Relaxed structures: Ti3NbC2N2

Hydrostatic pressure was applied to Ti3NbC2N2. The atoms and the lattice relaxed at each pressure.

Ti3NbC2N2 (R-3m), relaxed in SOGGA (VASP):
{"group": "R-3m", "cell": {"a": 3.03, "c": 29.68}, "sites": [["C", "6c", 0, 0, 0.1222], ["N", "6c", 0, 0, 0.3734], ["Nb", "3b", 0, 0, 0.5], ["Ti", "3a", 0, 0, 0], ["Ti", "6c", 0, 0, 0.2515]]}

Ti3NbC2N2 (R-3m), at 3 GPa, relaxed in r2SCAN (VASP):
{"group": "R-3m", "cell": {"a": 3.05, "c": 29.9}, "sites": [["C", "6c", 0, 0, 0.1222], ["N", "6c", 0, 0, 0.3733], ["Nb", "3b", 0, 0, 0.5], ["Ti", "3a", 0, 0, 0], ["Ti", "6c", 0, 0, 0.2511]]}

Ti3NbC2N2 (R-3m), at 3 GPa, relaxed in PBEsol (VASP):
{"group": "R-3m", "cell": {"a": 3.027, "c": 29.648}, "sites": [["C", "6c", 0, 0, 0.1222], ["N", "6c", 0, 0, 0.3734], ["Nb", "3b", 0, 0, 0.5], ["Ti", "3a", 0, 0, 0], ["Ti", "6c", 0, 0, 0.2515]]}

Ti3NbC2N2 (R-3m), at 3 GPa, relaxed in SOGGA (VASP):
{"group": "R-3m", "cell": {"a": 3.021, "c": 29.582}, "sites": [["C", "6c", 0, 0, 0.1222], ["N", "6c", 0, 0, 0.3734], ["Nb", "3b", 0, 0, 0.5], ["Ti", "3a", 0, 0, 0], ["Ti", "6c", 0, 0, 0.2516]]}

Ti3NbC2N2 (R-3m), at 6 GPa, relaxed in r2SCAN (VASP):
{"group": "R-3m", "cell": {"a": 3.04, "c": 29.802}, "sites": [["C", "6c", 0, 0, 0.1221], ["N", "6c", 0, 0, 0.3733], ["Nb", "3b", 0, 0, 0.5], ["Ti", "3a", 0, 0, 0], ["Ti", "6c", 0, 0, 0.2512]]}

Ti3NbC2N2 (R-3m), at 6 GPa, relaxed in PBEsol (VASP):
{"group": "R-3m", "cell": {"a": 3.018, "c": 29.551}, "sites": [["C", "6c", 0, 0, 0.1221], ["N", "6c", 0, 0, 0.3734], ["Nb", "3b", 0, 0, 0.5], ["Ti", "3a", 0, 0, 0], ["Ti", "6c", 0, 0, 0.2516]]}

Ti3NbC2N2 (R-3m), at 6 GPa, relaxed in SOGGA (VASP):
{"group": "R-3m", "cell": {"a": 3.011, "c": 29.487}, "sites": [["C", "6c", 0, 0, 0.1221], ["N", "6c", 0, 0, 0.3734], ["Nb", "3b", 0, 0, 0.5], ["Ti", "3a", 0, 0, 0], ["Ti", "6c", 0, 0, 0.2516]]}

Ti3NbC2N2 (R-3m), at 9 GPa, relaxed in r2SCAN (VASP):
{"group": "R-3m", "cell": {"a": 3.03, "c": 29.706}, "sites": [["C", "6c", 0, 0, 0.1221], ["N", "6c", 0, 0, 0.3733], ["Nb", "3b", 0, 0, 0.5], ["Ti", "3a", 0, 0, 0], ["Ti", "6c", 0, 0, 0.2513]]}

Ti3NbC2N2 (R-3m), at 9 GPa, relaxed in PBEsol (VASP):
{"group": "R-3m", "cell": {"a": 3.008, "c": 29.465}, "sites": [["C", "6c", 0, 0, 0.1221], ["N", "6c", 0, 0, 0.3734], ["Nb", "3b", 0, 0, 0.5], ["Ti", "3a", 0, 0, 0], ["Ti", "6c", 0, 0, 0.2517]]}

Ti3NbC2N2 (R-3m), at 9 GPa, relaxed in SOGGA (VASP):
{"group": "R-3m", "cell": {"a": 3.002, "c": 29.396}, "sites": [["C", "6c", 0, 0, 0.1221], ["N", "6c", 0, 0, 0.3734], ["Nb", "3b", 0, 0, 0.5], ["Ti", "3a", 0, 0, 0], ["Ti", "6c", 0, 0, 0.2517]]}

Ti3NbC2N2 (R-3m), at 12 GPa, relaxed in r2SCAN (VASP):
{"group": "R-3m", "cell": {"a": 3.021, "c": 29.615}, "sites": [["C", "6c", 0, 0, 0.122], ["N", "6c", 0, 0, 0.3733], ["Nb", "3b", 0, 0, 0.5], ["Ti", "3a", 0, 0, 0], ["Ti", "6c", 0, 0, 0.2513]]}

Ti3NbC2N2 (R-3m), at 12 GPa, relaxed in PBEsol (VASP):
{"group": "R-3m", "cell": {"a": 2.999, "c": 29.375}, "sites": [["C", "6c", 0, 0, 0.122], ["N", "6c", 0, 0, 0.3734], ["Nb", "3b", 0, 0, 0.5], ["Ti", "3a", 0, 0, 0], ["Ti", "6c", 0, 0, 0.2517]]}

Ti3NbC2N2 (R-3m), at 12 GPa, relaxed in SOGGA (VASP):
{"group": "R-3m", "cell": {"a": 2.993, "c": 29.309}, "sites": [["C", "6c", 0, 0, 0.122], ["N", "6c", 0, 0, 0.3734], ["Nb", "3b", 0, 0, 0.5], ["Ti", "3a", 0, 0, 0], ["Ti", "6c", 0, 0, 0.2517]]}
